Relaxed structures: R-3m Ti8C5(0001) on P63mc GaN(0001)A

1 cell of Ti8C5(0001) on 4 of GaN(0001)A, with [1-210] along [11-20]; the film is strained by +4.0% and +4.0% in the plane and −2.0% along its normal. The learned potential PET-MAD placed the film on the substrate, for up to three pairs of terminations. DFT then relaxed up to 6 Å on each side of the interface, with the rest of the substrate held and the rest of the film rigid, and the same atoms of each slab alone.

The interface (15 C, 36 Ga, 36 N and 24 Ti atoms), relaxed in r2SCAN+rVV10:
111
Lattice="6.3647 0 0 -3.1824 5.512 0 0 0 50.4" pbc="T T F"
N 1.593 0.886 6.745
N -0.026 3.689 6.747
N 3.21 3.69 6.745
Ga -1.589 4.594 7.29
Ga 0.217 1.96 7.352
Ga 2.969 1.961 7.351
Ga 1.592 4.343 7.352
N -0.011 1.831 9.286
N 3.195 1.831 9.285
N -1.59 4.594 9.309
N 1.592 4.606 9.284
Ga 1.593 0.893 9.92
Ga 4.774 0.918 9.918
Ga -0.022 3.688 9.919
Ga 3.207 3.688 9.92
N 1.591 0.919 11.868
N 4.774 0.919 11.868
N 0 3.675 11.868
N 3.182 3.675 11.868
Ga 0 1.837 12.507
Ga 3.182 1.837 12.507
Ga -1.591 4.593 12.507
Ga 1.591 4.593 12.507
N 0 1.837 14.46
N 3.182 1.837 14.46
N -1.591 4.593 14.46
N 1.591 4.593 14.46
Ga 1.591 0.919 15.099
Ga 4.774 0.919 15.099
Ga 0 3.675 15.099
Ga 3.182 3.675 15.099
N 1.591 0.919 17.051
N 4.774 0.919 17.051
N 0 3.675 17.051
N 3.182 3.675 17.051
Ga 0 1.837 17.69
Ga 3.182 1.837 17.69
Ga -1.591 4.593 17.69
Ga 1.591 4.593 17.69
N 0 1.837 19.642
N 3.182 1.837 19.642
N -1.591 4.593 19.642
N 1.591 4.593 19.642
Ga 1.591 0.919 20.282
Ga 4.774 0.919 20.282
Ga 0 3.675 20.282
Ga 3.182 3.675 20.282
N 1.591 0.919 22.234
N 4.774 0.919 22.234
N 0 3.675 22.234
N 3.182 3.675 22.234
Ga 0 1.837 22.873
Ga 3.182 1.837 22.873
Ga -1.591 4.593 22.873
Ga 1.591 4.593 22.873
N 0 1.839 24.845
N 3.182 1.849 24.816
N -1.601 4.588 24.817
N 1.6 4.588 24.817
Ga 1.616 0.906 25.445
Ga 4.748 0.906 25.445
Ga -0.001 3.704 25.447
Ga 3.182 3.675 25.497
N 1.627 0.901 27.387
N 4.735 0.901 27.387
N -0.001 3.717 27.395
N 3.181 3.675 27.466
Ga -0.001 1.835 27.78
Ga 3.181 1.83 28.189
Ga -1.588 4.603 28.175
Ga 1.586 4.603 28.175
N -0.003 1.827 29.666
Ti -0.003 3.559 30.532
Ti 1.487 0.933 30.573
Ti 4.874 0.934 30.574
Ti 3.179 3.695 30.607
C 3.178 0.02 31.711
C 1.627 2.753 31.733
C 4.733 2.752 31.733
C 3.179 5.485 31.797
Ti 3.179 1.807 32.816
Ti -0.002 1.933 32.938
Ti -1.502 4.552 32.872
Ti 1.495 4.553 32.873
C -0.004 3.687 34.16
Ti -0.002 0.012 35.438
Ti -1.523 2.8 35.445
Ti 1.523 2.815 35.444
Ti -0.006 5.446 35.444
C -0.003 1.849 36.58
C 3.18 1.85 36.583
C -1.594 4.606 36.581
C 1.589 4.605 36.582
Ti 1.514 0.897 37.717
Ti 4.839 0.884 37.718
Ti -0.003 3.687 37.723
Ti 3.189 3.768 37.719
C -0.002 0.013 38.998
Ti 3.176 1.85 40.214
Ti 0 1.787 40.277
Ti -1.649 4.641 40.276
Ti 1.638 4.635 40.277
C 1.583 0.929 41.411
C 4.774 0.929 41.403
C 3.179 3.691 41.404
C -0.002 3.69 41.545
Ti 6.357 0.011 42.464
Ti 3.182 0.165 42.545
Ti 1.721 2.694 42.545
Ti 4.64 2.691 42.54
C 3.185 1.854 43.663

The strained slab of R-3m Ti8C5(0001) alone (15 C and 24 Ti atoms), relaxed in r2SCAN+rVV10:
39
Lattice="6.3647 0 0 -3.1824 5.512 0 0 0 26.88" pbc="T T F"
Ti -0.01 3.692 6.944
Ti 1.524 0.9 7.008
Ti 4.824 0.903 7.008
Ti 3.176 3.761 7.009
C 3.175 0.032 7.96
C 1.596 2.766 7.958
C 4.753 2.766 7.961
C -0.007 0.017 8.106
Ti 3.174 1.855 9.141
Ti -0.007 1.948 9.207
Ti -1.517 4.563 9.209
Ti 1.503 4.565 9.207
C -0.006 3.691 10.471
Ti -0.005 0.015 11.73
Ti -1.526 2.803 11.736
Ti 1.52 2.818 11.735
Ti -0.009 5.45 11.736
C -0.006 1.853 12.871
C 3.176 1.854 12.874
C -1.597 4.61 12.872
C 1.586 4.609 12.873
Ti 1.511 0.9 14.009
Ti 4.836 0.888 14.01
Ti -0.006 3.691 14.014
Ti 3.185 3.771 14.01
C -0.005 0.016 15.289
Ti 3.173 1.853 16.505
Ti -0.004 1.79 16.568
Ti -1.653 4.644 16.568
Ti 1.635 4.639 16.569
C 1.58 0.932 17.702
C 4.771 0.933 17.695
C 3.176 3.695 17.695
C -0.005 3.693 17.837
Ti 6.353 0.014 18.756
Ti 3.179 0.169 18.837
Ti 1.717 2.697 18.836
Ti 4.636 2.695 18.831
C 3.181 1.858 19.954

The interface (15 C, 36 Ga, 36 N and 24 Ti atoms), relaxed in r2SCAN+rVV10:
111
Lattice="6.3647 0 0 -3.1824 5.512 0 0 0 50.4" pbc="T T F"
N 1.593 0.886 7.162
N -0.026 3.689 7.164
N 3.21 3.69 7.163
Ga -1.589 4.594 7.707
Ga 0.217 1.96 7.77
Ga 2.969 1.961 7.768
Ga 1.592 4.343 7.769
N -0.011 1.831 9.703
N 3.195 1.831 9.702
N -1.59 4.594 9.726
N 1.592 4.606 9.702
Ga 1.593 0.893 10.337
Ga 4.774 0.918 10.335
Ga -0.022 3.688 10.337
Ga 3.207 3.688 10.337
N 1.591 0.919 12.286
N 4.774 0.919 12.286
N 0 3.675 12.286
N 3.182 3.675 12.286
Ga 0 1.837 12.925
Ga 3.182 1.837 12.925
Ga -1.591 4.593 12.925
Ga 1.591 4.593 12.925
N 0 1.837 14.877
N 3.182 1.837 14.877
N -1.591 4.593 14.877
N 1.591 4.593 14.877
Ga 1.591 0.919 15.516
Ga 4.774 0.919 15.516
Ga 0 3.675 15.516
Ga 3.182 3.675 15.516
N 1.591 0.919 17.468
N 4.774 0.919 17.468
N 0 3.675 17.468
N 3.182 3.675 17.468
Ga 0 1.837 18.107
Ga 3.182 1.837 18.107
Ga -1.591 4.593 18.107
Ga 1.591 4.593 18.107
N 0 1.837 20.06
N 3.182 1.837 20.06
N -1.591 4.593 20.06
N 1.591 4.593 20.06
Ga 1.591 0.919 20.699
Ga 4.774 0.919 20.699
Ga 0 3.675 20.699
Ga 3.182 3.675 20.699
N 1.591 0.919 22.651
N 4.774 0.919 22.651
N 0 3.675 22.651
N 3.182 3.675 22.651
Ga 0 1.837 23.29
Ga 3.182 1.837 23.29
Ga -1.591 4.593 23.29
Ga 1.591 4.593 23.29
N -0.011 1.831 25.25
N 3.185 1.835 25.232
N -1.601 4.588 25.248
N 1.59 4.596 25.232
Ga 1.6 0.924 25.861
Ga 4.754 0.907 25.898
Ga 0.009 3.679 25.861
Ga 3.161 3.662 25.884
N 1.606 0.929 27.805
N 0.017 3.681 27.805
N 3.143 3.652 27.831
N 4.745 0.901 27.867
Ga -0.003 1.835 28.357
Ga -1.61 4.582 28.362
Ga 3.166 1.837 28.621
Ga 1.583 4.579 28.621
N 0.035 1.854 30.293
C -1.558 4.608 30.319
Ti 1.518 0.878 31.218
Ti 4.9 0.985 31.181
Ti -0.068 3.624 31.217
Ti 3.265 3.717 31.239
C 4.773 2.754 32.447
C 3.184 5.506 32.447
C 0.007 5.511 32.503
C 1.629 2.773 32.611
Ti -0.067 1.794 33.633
Ti 3.266 1.777 33.551
Ti -1.594 4.587 33.577
Ti 1.585 4.687 33.551
C 4.783 0.917 34.859
Ti 3.266 0.032 36.15
Ti 6.312 0.047 36.149
Ti 4.783 2.679 36.149
Ti 1.605 2.756 36.144
C 0.013 1.838 37.287
C 3.195 1.839 37.286
C -1.579 4.595 37.288
C 1.603 4.594 37.285
Ti 4.786 0.919 38.428
Ti 1.613 1 38.424
Ti 0.081 3.628 38.423
Ti 3.12 3.641 38.422
C 1.605 2.757 39.696
Ti 0.109 1.895 40.956
Ti 3.097 1.896 40.957
Ti 1.604 4.481 40.957
Ti -1.579 4.596 41.05
C 4.785 0.921 41.988
C 1.603 0.914 42.214
C 0.008 3.678 42.212
C 3.199 3.678 42.215
Ti 3.296 0.057 43.137
Ti 6.274 0.06 43.135
Ti 4.787 2.64 43.136
Ti 1.603 2.756 43.23

The strained slab of R-3m Ti8C5(0001) alone (15 C and 24 Ti atoms), relaxed in r2SCAN+rVV10:
39
Lattice="6.3647 0 0 -3.1824 5.512 0 0 0 26.88" pbc="T T F"
C -1.614 4.574 6.988
Ti 1.568 0.777 8.065
Ti 4.748 0.902 8.116
Ti -0.131 3.718 8.067
Ti 3.266 3.718 8.066
C 1.568 2.738 9.074
C 4.749 2.738 9.174
C -0.023 5.494 9.173
C 3.157 5.495 9.172
Ti -0.076 1.79 10.316
Ti 3.209 1.789 10.317
Ti 1.567 4.635 10.316
Ti -1.615 4.575 10.36
C 4.751 0.9 11.594
Ti 3.231 0.012 12.871
Ti 6.277 0.027 12.87
Ti 1.57 2.736 12.865
Ti 4.748 2.658 12.87
C -0.022 1.817 14.008
C 3.16 1.818 14.007
C -1.614 4.574 14.009
C 1.568 4.574 14.006
Ti 4.751 0.899 15.149
Ti 1.578 0.98 15.145
Ti 0.046 3.608 15.145
Ti 3.085 3.621 15.144
C 1.57 2.736 16.417
Ti 0.074 1.875 17.677
Ti 3.062 1.876 17.678
Ti 1.569 4.461 17.678
Ti -1.614 4.576 17.771
C 4.75 0.901 18.709
C 1.568 0.894 18.935
C -0.027 3.657 18.933
C 3.164 3.658 18.936
Ti 3.26 0.037 19.858
Ti 6.239 0.04 19.857
Ti 4.752 2.619 19.857
Ti 1.567 2.736 19.952

The interface (15 C, 36 Ga, 36 N and 24 Ti atoms), relaxed in r2SCAN+rVV10:
111
Lattice="6.3647 0 0 -3.1824 5.512 0 0 0 51.2" pbc="T T F"
Ga 3.207 3.675 6.644
N 3.183 3.672 8.576
N 1.587 0.918 8.723
N 4.774 0.918 8.723
N -0.002 3.671 8.724
Ga -0.001 1.836 9.117
Ga 3.182 1.805 9.168
Ga -1.565 4.608 9.169
Ga 1.565 4.607 9.166
N 0.001 1.837 11.181
N 3.183 1.847 11.177
N -1.599 4.588 11.177
N 1.6 4.588 11.176
Ga 1.589 0.92 11.749
Ga 4.778 0.92 11.749
Ga 0.001 3.671 11.749
Ga 3.183 3.675 11.773
N 1.591 0.919 13.733
N 4.774 0.919 13.733
N 0 3.675 13.733
N 3.182 3.675 13.733
Ga 0 1.837 14.372
Ga 3.182 1.837 14.372
Ga -1.591 4.593 14.372
Ga 1.591 4.593 14.372
N 0 1.837 16.324
N 3.182 1.837 16.324
N -1.591 4.593 16.324
N 1.591 4.593 16.324
Ga 1.591 0.919 16.963
Ga 4.774 0.919 16.963
Ga 0 3.675 16.963
Ga 3.182 3.675 16.963
N 1.591 0.919 18.916
N 4.774 0.919 18.916
N 0 3.675 18.916
N 3.182 3.675 18.916
Ga 0 1.837 19.555
Ga 3.182 1.837 19.555
Ga -1.591 4.593 19.555
Ga 1.591 4.593 19.555
N 0 1.837 21.507
N 3.182 1.837 21.507
N -1.591 4.593 21.507
N 1.591 4.593 21.507
Ga 1.591 0.919 22.146
Ga 4.774 0.919 22.146
Ga 0 3.675 22.146
Ga 3.182 3.675 22.146
N 1.591 0.919 24.098
N 4.774 0.919 24.098
N 0 3.675 24.098
N 3.182 3.675 24.098
Ga 0 1.837 24.737
Ga 3.182 1.837 24.737
Ga -1.591 4.593 24.737
Ga 1.591 4.593 24.737
N -0.022 1.849 26.697
N 3.2 1.847 26.701
N -1.592 4.572 26.701
N 1.592 4.592 26.692
Ga 1.586 0.921 27.188
Ga 4.774 0.883 27.372
Ga 0.031 3.691 27.372
Ga 3.153 3.691 27.369
N 1.577 0.925 29.133
N 4.771 0.879 29.331
N 0.032 3.694 29.332
N 3.151 3.691 29.337
Ga 0.002 1.835 29.695
Ga 3.165 1.818 29.669
Ga -1.585 4.615 29.669
Ti 3.151 3.691 31.439
Ti 4.743 0.898 31.492
Ti 0.001 3.708 31.492
Ti 1.599 0.912 31.604
C 6.348 0.019 32.629
C 1.565 2.758 32.629
C 4.772 2.755 32.583
C 3.172 0.004 32.697
Ti -0.038 1.857 33.762
Ti 3.187 1.94 33.809
Ti -1.68 4.536 33.809
Ti 1.656 4.554 33.775
C 3.168 3.681 35.057
Ti 3.174 0.003 36.33
Ti 1.652 2.791 36.337
Ti 4.699 2.806 36.336
Ti 3.17 5.437 36.336
C -0.01 1.841 37.474
C 3.172 1.84 37.471
C -1.601 4.596 37.473
C 1.582 4.597 37.472
Ti 1.649 0.875 38.61
Ti 4.689 0.888 38.609
Ti 3.173 3.678 38.615
Ti -0.001 3.759 38.61
C 3.173 0.004 39.889
Ti -0.013 1.84 41.106
Ti 3.175 1.778 41.169
Ti -1.551 4.626 41.169
Ti 1.526 4.631 41.168
C 1.585 0.92 42.295
C 4.759 0.919 42.303
C -0.011 3.682 42.296
C 3.173 3.681 42.437
Ti 3.167 0.002 43.356
Ti -0.008 0.156 43.437
Ti -1.469 2.685 43.437
Ti 1.45 2.682 43.432
C -0.005 1.845 44.555
